Relaxed structures from a DFT study of Rh on Ti's site at the top of the slip by 1/3[-12-10] on (10-10) in Ti (P63/mmc)

They can include metastable forms and reference structures, such as a clean host or a free molecule. Learned potentials proposed many of the starting structures, and made any amorphous part.

A guest at one site (RhTi143, net moment 1.9 μB), relaxed in r2SCAN with the slip held:
144
Lattice="5.8718 -9.2776 0 5.8718 9.2776 0 0.4404 0 23.0666" pbc="T T T"
Ti 5.874 -5.798 0.775
Ti 2.935 -1.161 0.772
Ti 5.871 -1.159 0.774
Ti 8.807 -1.157 0.777
Ti 2.935 3.481 0.772
Ti 5.871 3.479 0.774
Ti 8.807 3.477 0.777
Ti 5.874 8.118 0.775
Ti 4.405 -3.484 1.645
Ti 7.34 -3.472 1.648
Ti 1.469 1.16 1.642
Ti 4.404 1.16 1.642
Ti 10.274 1.16 1.65
Ti 4.405 5.804 1.645
Ti 7.34 5.791 1.648
Ti 7.337 1.16 1.656
Ti 4.404 -5.804 3.324
Ti 7.339 -5.796 3.308
Ti 1.467 -1.163 3.308
Ti 4.406 -1.161 3.304
Ti 7.338 -1.154 3.334
Ti 10.276 -1.155 3.324
Ti 4.406 3.481 3.304
Ti 7.338 3.474 3.334
Ti 5.879 -8.118 4.209
Ti 2.942 -3.494 4.206
Ti 5.871 -3.475 4.214
Ti 8.814 -3.464 4.206
Ti 2.937 1.16 4.2
Ti 5.853 1.16 4.223
Ti 8.806 1.16 4.231
Ti 5.871 5.794 4.214
Ti 5.876 -5.8 5.848
Ti 2.939 -1.178 5.819
Ti 2.939 3.498 5.819
Ti 5.876 8.119 5.848
Ti 5.861 -1.151 5.861
Ti 8.812 -1.149 5.877
Ti 5.861 3.471 5.861
Ti 8.812 3.468 5.877
Ti 1.499 1.16 6.747
Ti 4.42 -3.467 6.797
Ti 7.344 -3.47 6.773
Ti 4.339 1.16 6.802
Ti 7.305 1.16 6.803
Ti 10.303 1.16 6.796
Ti 4.42 5.786 6.797
Ti 7.344 5.79 6.773
Ti 7.404 -5.813 8.304
Ti 1.532 -1.146 8.304
Ti 7.305 -1.141 8.344
Ti 7.305 3.46 8.344
Ti 4.448 -5.807 8.353
Ti 10.32 -1.151 8.353
Ti 4.329 -1.132 8.388
Ti 4.329 3.452 8.388
Ti 2.95 -3.48 9.346
Ti 8.821 -3.478 9.346
Ti 5.868 -8.118 9.449
Ti 5.92 -3.471 9.404
Ti 8.825 1.16 9.365
Ti 5.92 5.79 9.404
Rh 2.822 1.16 9.491
Ti 5.848 1.16 9.524
Ti 7.754 -5.786 10.938
Ti 1.882 -1.172 10.938
Ti 4.838 -5.799 11.007
Ti 7.756 -1.164 10.987
Ti 10.71 -1.159 11.007
Ti 7.756 3.483 10.987
Ti 4.901 -1.186 11.077
Ti 4.901 3.505 11.077
Ti 3.451 1.16 11.822
Ti 3.337 -3.471 12.037
Ti 9.209 -3.487 12.037
Ti 9.249 1.16 12.042
Ti 6.329 -8.118 12.056
Ti 6.295 -3.493 12.067
Ti 6.333 1.16 12.109
Ti 6.295 5.812 12.067
Ti 6.307 -5.797 13.61
Ti 6.333 -1.172 13.647
Ti 9.243 -1.168 13.604
Ti 3.366 -1.122 13.565
Ti 3.366 3.441 13.565
Ti 6.333 3.491 13.647
Ti 9.243 3.488 13.604
Ti 6.307 8.116 13.61
Ti 4.822 -3.466 14.535
Ti 1.915 1.16 14.499
Ti 4.851 1.16 14.53
Ti 10.721 1.16 14.537
Ti 4.822 5.786 14.535
Ti 7.785 -3.494 14.553
Ti 7.796 1.16 14.563
Ti 7.785 5.813 14.553
Ti 4.84 -5.796 16.173
Ti 7.786 -5.812 16.17
Ti 4.836 -1.158 16.175
Ti 7.787 -1.165 16.191
Ti 10.712 -1.162 16.173
Ti 1.914 -1.146 16.17
Ti 4.836 3.478 16.175
Ti 7.787 3.484 16.191
Ti 6.314 -8.118 17.062
Ti 3.373 -3.478 17.078
Ti 6.309 -3.48 17.06
Ti 9.244 -3.481 17.078
Ti 3.383 1.16 17.061
Ti 6.311 1.16 17.065
Ti 9.254 1.16 17.078
Ti 6.309 5.8 17.06
Ti 6.312 -5.798 18.737
Ti 3.375 -1.155 18.742
Ti 6.31 -1.161 18.74
Ti 9.252 -1.16 18.747
Ti 3.375 3.474 18.742
Ti 6.31 3.48 18.74
Ti 9.252 3.48 18.747
Ti 6.312 8.117 18.737
Ti 4.844 -3.478 19.614
Ti 7.779 -3.478 19.614
Ti 1.907 1.16 19.609
Ti 4.846 1.16 19.613
Ti 7.779 1.16 19.612
Ti 10.719 1.16 19.615
Ti 4.844 5.797 19.614
Ti 7.779 5.798 19.614
Ti 4.845 -5.798 21.296
Ti 7.779 -5.8 21.292
Ti 1.908 -1.158 21.292
Ti 4.844 -1.16 21.295
Ti 7.78 -1.16 21.296
Ti 10.717 -1.16 21.296
Ti 4.844 3.479 21.295
Ti 7.78 3.479 21.296
Ti 6.311 -8.118 22.16
Ti 3.376 -3.481 22.16
Ti 6.313 -3.479 22.16
Ti 9.247 -3.477 22.16
Ti 3.377 1.16 22.157
Ti 6.314 1.16 22.161
Ti 9.247 1.16 22.16
Ti 6.313 5.798 22.16

A guest at one site (RhTi143, net moment 2.4 μB), relaxed in r2SCAN with the slip held:
144
Lattice="5.8718 -9.2776 0 5.8718 9.2776 0 0.4404 0 23.0666" pbc="T T T"
Ti 5.866 -5.799 0.783
Ti 2.933 -1.156 0.776
Ti 5.878 -1.161 0.784
Ti 8.804 -1.163 0.776
Ti 2.94 3.479 0.79
Ti 5.865 3.479 0.785
Ti 8.811 3.479 0.781
Ti 5.878 8.119 0.784
Ti 7.341 1.162 1.649
Ti 7.341 5.796 1.649
Ti 4.402 -3.469 1.652
Ti 7.342 -3.492 1.659
Ti 10.274 1.15 1.652
Ti 1.471 1.173 1.659
Ti 4.402 1.158 1.658
Ti 4.402 5.8 1.658
Ti 4.406 -5.799 3.308
Ti 1.478 -1.159 3.31
Ti 4.402 -1.15 3.341
Ti 7.35 -1.16 3.31
Ti 10.273 -1.169 3.341
Ti 4.397 3.479 3.334
Ti 7.337 3.479 3.327
Ti 7.331 -5.799 3.363
Ti 5.87 -8.12 4.207
Ti 2.94 -3.477 4.212
Ti 5.87 -3.477 4.207
Ti 8.798 -3.499 4.232
Ti 2.926 1.179 4.232
Ti 5.88 1.161 4.212
Ti 8.811 1.158 4.212
Ti 5.88 5.797 4.212
Ti 5.814 -5.799 5.808
Ti 5.906 -1.186 5.848
Ti 8.795 3.479 5.848
Ti 5.906 8.144 5.848
Ti 8.797 -1.177 5.851
Ti 2.925 -1.143 5.851
Ti 5.857 3.479 5.872
Ti 2.973 3.479 5.951
Ti 7.337 -3.553 6.829
Ti 4.381 -3.46 6.775
Ti 4.435 1.13 6.768
Ti 10.253 1.141 6.775
Ti 1.466 1.234 6.829
Ti 7.334 1.151 6.768
Ti 4.435 5.828 6.768
Ti 7.334 5.807 6.768
Ti 4.472 -5.799 8.324
Ti 7.404 -1.191 8.305
Ti 1.532 -1.128 8.305
Ti 7.372 3.479 8.322
Rh 6.991 -5.799 8.382
Ti 4.486 -1.163 8.371
Ti 10.357 -1.157 8.371
Ti 4.36 3.479 8.353
Ti 8.804 -3.475 9.279
Ti 2.933 1.156 9.279
Ti 5.861 -8.128 9.432
Ti 2.949 -3.492 9.353
Ti 5.861 -3.469 9.432
Ti 5.873 1.207 9.423
Ti 8.821 1.173 9.353
Ti 5.873 5.751 9.423
Ti 7.764 -5.799 10.825
Ti 4.843 -5.799 11.005
Ti 4.855 -1.151 11.034
Ti 7.752 -1.18 10.963
Ti 10.727 -1.168 11.034
Ti 1.881 -1.14 10.963
Ti 7.784 3.479 10.978
Ti 4.892 3.479 11.072
Ti 3.371 -3.471 12.033
Ti 9.231 -3.51 11.969
Ti 3.359 1.191 11.969
Ti 9.242 1.152 12.033
Ti 6.319 -8.107 12.063
Ti 6.319 -3.49 12.063
Ti 6.329 1.159 12.074
Ti 6.329 5.8 12.074
Ti 6.325 -5.799 13.605
Ti 6.317 -1.162 13.618
Ti 9.238 -1.179 13.584
Ti 3.366 -1.141 13.584
Ti 3.35 3.479 13.59
Ti 6.332 3.479 13.643
Ti 9.252 3.479 13.599
Ti 6.317 8.12 13.618
Ti 4.839 -3.474 14.542
Ti 7.783 -3.481 14.54
Ti 1.911 1.161 14.54
Ti 4.837 1.17 14.525
Ti 10.711 1.155 14.542
Ti 4.837 5.789 14.525
Ti 7.789 1.159 14.554
Ti 7.789 5.8 14.554
Ti 4.845 -5.799 16.175
Ti 7.781 -5.799 16.178
Ti 1.913 -1.156 16.181
Ti 4.838 -1.154 16.172
Ti 7.785 -1.163 16.181
Ti 10.71 -1.166 16.172
Ti 4.837 3.479 16.177
Ti 7.79 3.479 16.191
Ti 6.311 -8.121 17.069
Ti 3.38 -3.478 17.08
Ti 6.311 -3.476 17.069
Ti 9.248 -3.481 17.073
Ti 3.376 1.162 17.073
Ti 6.31 1.161 17.064
Ti 9.252 1.159 17.08
Ti 6.31 5.797 17.064
Ti 6.311 -5.799 18.742
Ti 3.376 -1.157 18.745
Ti 6.312 -1.158 18.742
Ti 9.248 -1.162 18.745
Ti 3.376 3.479 18.747
Ti 6.31 3.479 18.744
Ti 9.252 3.479 18.75
Ti 6.312 8.116 18.742
Ti 4.846 -3.476 19.62
Ti 7.779 -3.481 19.618
Ti 1.907 1.161 19.618
Ti 4.844 1.159 19.618
Ti 7.779 1.161 19.617
Ti 10.718 1.157 19.62
Ti 4.844 5.799 19.618
Ti 7.779 5.797 19.617
Ti 4.847 -5.799 21.298
Ti 7.778 -5.799 21.305
Ti 1.909 -1.161 21.296
Ti 4.845 -1.159 21.303
Ti 7.78 -1.159 21.296
Ti 10.716 -1.161 21.303
Ti 4.844 3.479 21.299
Ti 7.778 3.479 21.303
Ti 6.314 -8.119 22.168
Ti 3.377 -3.479 22.163
Ti 6.314 -3.478 22.168
Ti 9.248 -3.482 22.167
Ti 3.376 1.163 22.167
Ti 6.31 1.16 22.167
Ti 9.249 1.16 22.163
Ti 6.31 5.799 22.167

A guest at one site (RhTi143, net moment 0.6 μB), relaxed in r2SCAN with the slip held:
144
Lattice="5.8718 -9.2776 0 5.8718 9.2776 0 0.4404 0 23.0666" pbc="T T T"
Ti 5.871 -5.81 0.796
Ti 2.937 -1.15 0.794
Ti 5.876 -1.168 0.784
Ti 8.803 -1.171 0.776
Ti 2.937 3.47 0.794
Ti 5.876 3.488 0.784
Ti 8.803 3.49 0.776
Ti 5.871 8.13 0.796
Ti 4.403 -3.477 1.649
Ti 7.343 1.16 1.648
Ti 4.403 5.796 1.649
Ti 7.341 -3.49 1.662
Ti 1.473 1.16 1.665
Ti 4.428 1.16 1.654
Ti 10.244 1.16 1.65
Ti 7.341 5.809 1.662
Ti 4.391 -5.791 3.321
Ti 4.41 -1.16 3.33
Ti 10.263 -1.168 3.321
Ti 7.346 -1.148 3.328
Ti 4.41 3.48 3.33
Ti 7.346 3.468 3.328
Ti 7.341 -5.795 3.353
Ti 1.469 -1.163 3.353
Ti 5.85 -8.118 4.136
Ti 2.938 -3.473 4.219
Ti 5.868 -3.475 4.209
Ti 8.81 -3.485 4.219
Ti 2.946 1.16 4.17
Ti 5.867 1.16 4.237
Ti 5.868 5.794 4.209
Ti 8.827 1.16 4.251
Ti 5.834 -5.811 5.864
Ti 2.978 -1.166 5.908
Ti 5.879 -1.155 5.857
Ti 8.796 -1.155 5.86
Ti 2.978 3.486 5.908
Ti 5.879 3.475 5.857
Ti 8.796 3.475 5.86
Ti 5.834 8.131 5.864
Rh 1.464 1.16 6.2
Ti 7.312 -3.563 6.767
Ti 4.417 -3.48 6.766
Ti 7.331 1.16 6.795
Ti 4.417 5.799 6.766
Ti 7.312 5.883 6.767
Ti 4.427 1.16 6.861
Ti 10.294 1.16 6.885
Ti 7.303 -5.939 8.209
Ti 1.431 -1.02 8.209
Ti 7.346 -1.179 8.301
Ti 7.346 3.499 8.301
Ti 4.375 -5.754 8.393
Ti 4.463 -1.176 8.413
Ti 10.247 -1.204 8.393
Ti 4.463 3.495 8.413
Ti 2.923 1.16 9.238
Ti 8.758 -3.541 9.277
Ti 2.886 -3.417 9.277
Ti 5.842 -8.118 9.39
Ti 8.813 1.16 9.355
Ti 5.92 -3.515 9.452
Ti 5.912 1.16 9.475
Ti 5.92 5.834 9.452
Ti 7.754 -5.852 10.867
Ti 7.748 -1.186 10.934
Ti 1.882 -1.106 10.867
Ti 7.748 3.506 10.934
Ti 4.858 -5.811 11.074
Ti 4.889 -1.16 11.107
Ti 10.73 -1.147 11.074
Ti 4.889 3.479 11.107
Ti 3.36 -3.46 11.974
Ti 9.231 -3.498 11.974
Ti 3.376 1.16 11.984
Ti 9.205 1.16 12.037
Ti 6.316 -8.118 12.052
Ti 6.335 -3.498 12.093
Ti 6.34 1.16 12.114
Ti 6.335 5.818 12.093
Ti 6.33 -5.81 13.631
Ti 3.357 -1.155 13.601
Ti 6.334 -1.163 13.648
Ti 9.228 -1.173 13.598
Ti 3.357 3.475 13.601
Ti 6.334 3.482 13.648
Ti 9.228 3.492 13.598
Ti 6.33 8.13 13.631
Ti 4.841 -3.478 14.525
Ti 1.917 1.16 14.545
Ti 4.838 1.16 14.536
Ti 10.704 1.16 14.527
Ti 4.841 5.797 14.525
Ti 7.784 -3.485 14.556
Ti 7.788 1.16 14.578
Ti 7.784 5.804 14.556
Ti 4.838 -5.798 16.174
Ti 7.785 -5.803 16.194
Ti 1.913 -1.155 16.194
Ti 4.839 -1.161 16.179
Ti 7.787 -1.165 16.2
Ti 10.709 -1.16 16.174
Ti 4.839 3.48 16.179
Ti 7.787 3.484 16.2
Ti 6.306 -8.118 17.065
Ti 3.381 -3.477 17.08
Ti 6.309 -3.481 17.071
Ti 9.252 -3.482 17.08
Ti 3.381 1.16 17.082
Ti 6.308 1.16 17.072
Ti 9.252 1.16 17.088
Ti 6.309 5.801 17.071
Ti 6.309 -5.801 18.748
Ti 6.31 -1.161 18.749
Ti 6.31 3.48 18.749
Ti 6.309 8.12 18.748
Ti 3.378 -1.159 18.754
Ti 9.251 -1.163 18.754
Ti 3.378 3.479 18.754
Ti 9.251 3.482 18.754
Ti 4.846 -3.478 19.624
Ti 7.778 -3.482 19.619
Ti 1.908 1.16 19.618
Ti 4.845 1.16 19.625
Ti 7.78 1.16 19.619
Ti 10.716 1.16 19.625
Ti 4.846 5.798 19.624
Ti 7.778 5.802 19.619
Ti 4.845 -5.797 21.308
Ti 7.779 -5.8 21.307
Ti 1.907 -1.158 21.307
Ti 4.845 -1.161 21.31
Ti 7.779 -1.161 21.301
Ti 10.717 -1.161 21.308
Ti 4.845 3.48 21.31
Ti 7.779 3.48 21.301
Ti 6.313 -8.118 22.167
Ti 3.374 -3.473 22.167
Ti 6.314 -3.483 22.172
Ti 9.246 -3.485 22.167
Ti 3.376 1.16 22.167
Ti 6.313 1.16 22.17
Ti 9.248 1.16 22.167
Ti 6.314 5.803 22.172

A guest at one site (RhTi143), relaxed in r2SCAN with the slip held:
144
Lattice="5.8718 -9.2776 0 5.8718 9.2776 0 0.4404 0 23.0666" pbc="T T T"
Ti 5.879 -5.799 0.708
Ti 5.864 3.479 0.707
Ti 5.872 -1.16 0.802
Ti 8.808 -1.224 0.76
Ti 2.936 -1.096 0.76
Rh 2.935 3.479 0.82
Ti 8.808 3.479 0.771
Ti 5.872 8.118 0.802
Ti 4.404 -3.484 1.633
Ti 7.366 -3.506 1.622
Ti 1.494 1.186 1.622
Ti 4.377 1.187 1.622
Ti 7.34 1.164 1.633
Ti 10.276 1.164 1.633
Ti 4.377 5.771 1.622
Ti 7.34 5.794 1.633
Ti 4.437 -5.799 3.281
Ti 7.396 -5.799 3.331
Ti 1.474 -1.159 3.304
Ti 4.398 -1.159 3.303
Ti 7.346 -1.16 3.304
Ti 10.27 -1.16 3.303
Ti 4.348 3.479 3.331
Ti 7.307 3.479 3.281
Ti 5.875 -8.114 4.186
Ti 2.936 -3.499 4.186
Ti 5.875 -3.483 4.186
Ti 8.808 -3.453 4.238
Ti 2.936 1.134 4.238
Ti 5.868 1.163 4.186
Ti 8.808 1.179 4.186
Ti 5.868 5.795 4.186
Ti 5.878 -5.799 5.823
Ti 2.936 -1.17 5.842
Ti 5.872 -1.16 5.828
Ti 8.808 -1.15 5.842
Ti 2.935 3.479 5.838
Ti 5.866 3.479 5.822
Ti 8.808 3.479 5.827
Ti 5.872 8.118 5.828
Ti 4.405 -3.482 6.759
Ti 7.336 -3.479 6.78
Ti 1.464 1.16 6.78
Ti 4.408 1.16 6.78
Ti 7.339 1.162 6.76
Ti 10.277 1.162 6.759
Ti 4.408 5.798 6.78
Ti 7.339 5.797 6.76
Ti 4.405 -5.799 8.332
Ti 7.337 -5.799 8.338
Ti 1.466 -1.164 8.337
Ti 4.407 -1.164 8.337
Ti 7.338 -1.155 8.337
Ti 10.279 -1.155 8.337
Ti 4.405 3.479 8.339
Ti 7.338 3.479 8.329
Ti 5.871 -8.118 9.383
Ti 2.935 -3.483 9.379
Ti 5.871 -3.479 9.383
Ti 8.807 -3.478 9.382
Ti 2.935 1.158 9.382
Ti 5.874 1.162 9.386
Ti 8.807 1.164 9.379
Ti 5.874 5.796 9.386
Ti 4.845 -5.799 11.005
Ti 7.784 -5.799 11.01
Ti 1.908 -1.162 11.005
Ti 4.844 -1.162 11.007
Ti 7.78 -1.157 11.005
Ti 10.715 -1.157 11.007
Ti 4.845 3.479 11.011
Ti 7.777 3.479 11.001
Ti 3.376 -3.482 12.048
Ti 9.248 1.162 12.048
Ti 6.314 -8.119 12.052
Ti 6.314 -3.478 12.052
Ti 9.249 -3.481 12.052
Ti 3.377 1.161 12.052
Ti 6.31 1.158 12.054
Ti 6.31 5.8 12.054
Ti 6.313 -5.799 13.619
Ti 3.376 -1.16 13.617
Ti 6.312 -1.16 13.624
Ti 9.248 -1.16 13.617
Ti 3.377 3.479 13.629
Ti 6.312 3.479 13.619
Ti 9.247 3.479 13.624
Ti 6.312 8.118 13.624
Ti 4.846 -3.478 14.55
Ti 7.781 -3.481 14.555
Ti 1.909 1.162 14.555
Ti 4.844 1.162 14.557
Ti 7.778 1.158 14.551
Ti 10.718 1.159 14.55
Ti 4.844 5.796 14.557
Ti 7.778 5.8 14.551
Ti 4.851 -5.799 16.192
Ti 7.774 -5.799 16.201
Ti 1.914 -1.157 16.192
Ti 4.839 -1.158 16.191
Ti 7.786 -1.162 16.192
Ti 10.71 -1.161 16.191
Ti 4.851 3.479 16.202
Ti 7.773 3.479 16.192
Ti 6.313 -8.126 17.084
Ti 3.376 -3.482 17.074
Ti 6.313 -3.471 17.084
Ti 9.248 -3.496 17.089
Ti 3.376 1.177 17.089
Ti 6.311 1.151 17.085
Ti 9.248 1.163 17.074
Ti 6.311 5.807 17.085
Ti 3.376 -1.154 18.733
Ti 9.248 -1.165 18.733
Ti 6.314 -5.799 18.753
Ti 6.312 -1.16 18.779
Ti 3.377 3.479 18.806
Ti 6.311 3.479 18.753
Ti 9.248 3.479 18.753
Ti 6.312 8.118 18.779
Ti 4.837 -3.476 19.614
Ti 7.786 -3.489 19.629
Ti 1.914 1.169 19.629
Ti 4.838 1.169 19.629
Ti 7.788 1.157 19.615
Ti 10.708 1.157 19.614
Ti 4.838 5.789 19.629
Ti 7.788 5.801 19.615
Ti 4.845 -5.799 21.299
Ti 7.722 -5.799 21.344
Ti 7.81 -1.181 21.302
Ti 10.686 -1.181 21.301
Ti 1.939 -1.138 21.302
Ti 4.814 -1.138 21.301
Ti 4.903 3.479 21.342
Ti 7.78 3.479 21.299
Ti 6.278 -8.152 22.14
Ti 6.278 -3.445 22.14
Ti 6.346 1.125 22.14
Ti 6.346 5.833 22.14
Ti 9.249 -3.551 22.216
Ti 3.376 -3.479 22.154
Ti 3.377 1.231 22.216
Ti 9.248 1.159 22.154

A guest at one site (RhTi143), relaxed in r2SCAN with the slip held:
144
Lattice="5.8718 -9.2776 0 5.8718 9.2776 0 0.4404 0 23.0666" pbc="T T T"
Ti 5.836 3.479 0.737
Ti 8.844 3.479 0.738
Ti 5.93 -5.799 0.793
Ti 2.93 -1.158 0.762
Ti 5.879 -1.161 0.762
Ti 8.801 -1.161 0.762
Ti 2.875 3.479 0.79
Ti 5.879 8.119 0.762
Ti 4.408 -3.483 1.626
Ti 4.4 1.164 1.626
Ti 7.34 1.182 1.625
Ti 10.28 1.163 1.626
Ti 4.4 5.795 1.626
Ti 7.34 5.776 1.625
Ti 7.34 -3.452 1.677
Ti 1.468 1.133 1.677
Ti 4.409 -5.799 3.299
Ti 7.339 -5.799 3.314
Ti 1.468 -1.17 3.315
Ti 4.404 -1.16 3.302
Ti 10.276 -1.159 3.302
Ti 7.34 -1.15 3.315
Ti 4.398 3.479 3.297
Ti 7.34 3.479 3.303
Ti 5.869 -8.117 4.211
Ti 2.938 -3.481 4.194
Ti 5.869 -3.48 4.211
Ti 8.811 -3.479 4.211
Ti 2.939 1.16 4.211
Ti 5.869 1.161 4.193
Ti 8.81 1.162 4.194
Ti 5.869 5.797 4.193
Ti 5.871 -5.799 5.843
Ti 2.938 -1.165 5.838
Ti 5.87 -1.155 5.838
Ti 8.81 -1.155 5.838
Ti 2.935 3.479 5.841
Ti 5.869 3.479 5.83
Ti 8.81 3.479 5.833
Ti 5.87 8.114 5.838
Ti 4.405 -3.48 6.773
Ti 7.341 -3.477 6.774
Ti 1.469 1.158 6.774
Ti 4.403 1.159 6.773
Ti 7.339 1.162 6.769
Ti 10.276 1.16 6.773
Ti 4.403 5.799 6.773
Ti 7.339 5.796 6.769
Ti 4.399 -5.799 8.344
Ti 7.341 -5.799 8.347
Ti 1.469 -1.16 8.341
Ti 4.404 -1.16 8.342
Ti 7.341 -1.159 8.341
Ti 10.276 -1.159 8.342
Ti 4.407 3.479 8.337
Ti 7.337 3.479 8.338
Ti 5.871 -8.116 9.387
Ti 2.933 -3.478 9.382
Ti 5.871 -3.481 9.387
Ti 8.811 -3.481 9.393
Ti 2.939 1.162 9.393
Ti 5.873 1.158 9.385
Ti 8.805 1.158 9.382
Ti 5.873 5.801 9.385
Ti 4.849 -5.799 11.013
Ti 7.783 -5.799 11.023
Ti 1.908 -1.16 11.009
Ti 4.844 -1.16 11.012
Ti 7.78 -1.16 11.009
Ti 10.716 -1.16 11.012
Ti 4.839 3.479 11.004
Ti 7.78 3.479 11.01
Ti 3.378 -3.479 12.049
Ti 9.25 1.159 12.049
Ti 6.314 -8.116 12.056
Ti 6.314 -3.481 12.056
Ti 9.248 -3.48 12.06
Ti 3.376 1.161 12.06
Ti 6.309 1.159 12.051
Ti 6.309 5.799 12.051
Ti 6.308 -5.799 13.636
Ti 3.372 -1.158 13.625
Ti 6.316 -1.163 13.624
Ti 9.244 -1.161 13.625
Ti 3.383 3.479 13.635
Ti 6.306 3.479 13.623
Ti 9.253 3.479 13.624
Ti 6.316 8.121 13.624
Ti 7.78 1.162 14.545
Ti 7.78 5.796 14.545
Ti 4.844 -3.472 14.557
Ti 7.781 -3.496 14.563
Ti 1.909 1.176 14.563
Ti 4.845 1.152 14.559
Ti 10.716 1.153 14.557
Ti 4.845 5.807 14.559
Ti 4.845 -5.799 16.192
Ti 7.781 -5.799 16.247
Ti 1.908 -1.156 16.171
Ti 4.845 -1.16 16.218
Ti 7.78 -1.163 16.171
Ti 10.716 -1.159 16.218
Ti 4.843 3.479 16.191
Ti 7.78 3.479 16.19
Ti 6.318 -8.109 17.084
Ti 3.369 -3.477 17.072
Ti 6.318 -3.488 17.084
Ti 9.243 -3.487 17.085
Ti 3.371 1.168 17.085
Ti 6.32 1.158 17.073
Ti 9.241 1.157 17.072
Ti 6.32 5.801 17.073
Ti 6.343 -1.181 18.75
Ti 6.311 3.479 18.749
Ti 9.248 3.479 18.748
Ti 6.343 8.139 18.75
Ti 6.251 -5.799 18.787
Ti 9.218 -1.18 18.75
Ti 3.346 -1.139 18.75
Ti 3.439 3.479 18.786
Ti 4.81 -3.444 19.597
Ti 4.878 1.123 19.597
Ti 10.682 1.124 19.597
Ti 7.78 1.16 19.611
Ti 4.878 5.835 19.597
Ti 7.78 5.798 19.611
Ti 7.781 -3.552 19.669
Ti 1.909 1.233 19.669
Ti 4.853 -5.799 21.228
Ti 4.835 3.479 21.228
Rh 7.777 -5.799 21.316
Ti 4.845 -1.161 21.33
Ti 7.781 -1.224 21.284
Ti 10.717 -1.159 21.33
Ti 1.909 -1.096 21.284
Ti 7.781 3.479 21.296
Ti 6.342 -8.084 22.139
Ti 3.377 -3.483 22.149
Ti 6.342 -3.513 22.139
Ti 9.219 -3.511 22.138
Ti 3.347 1.192 22.138
Ti 6.31 1.163 22.148
Ti 9.249 1.164 22.149
Ti 6.31 5.795 22.148
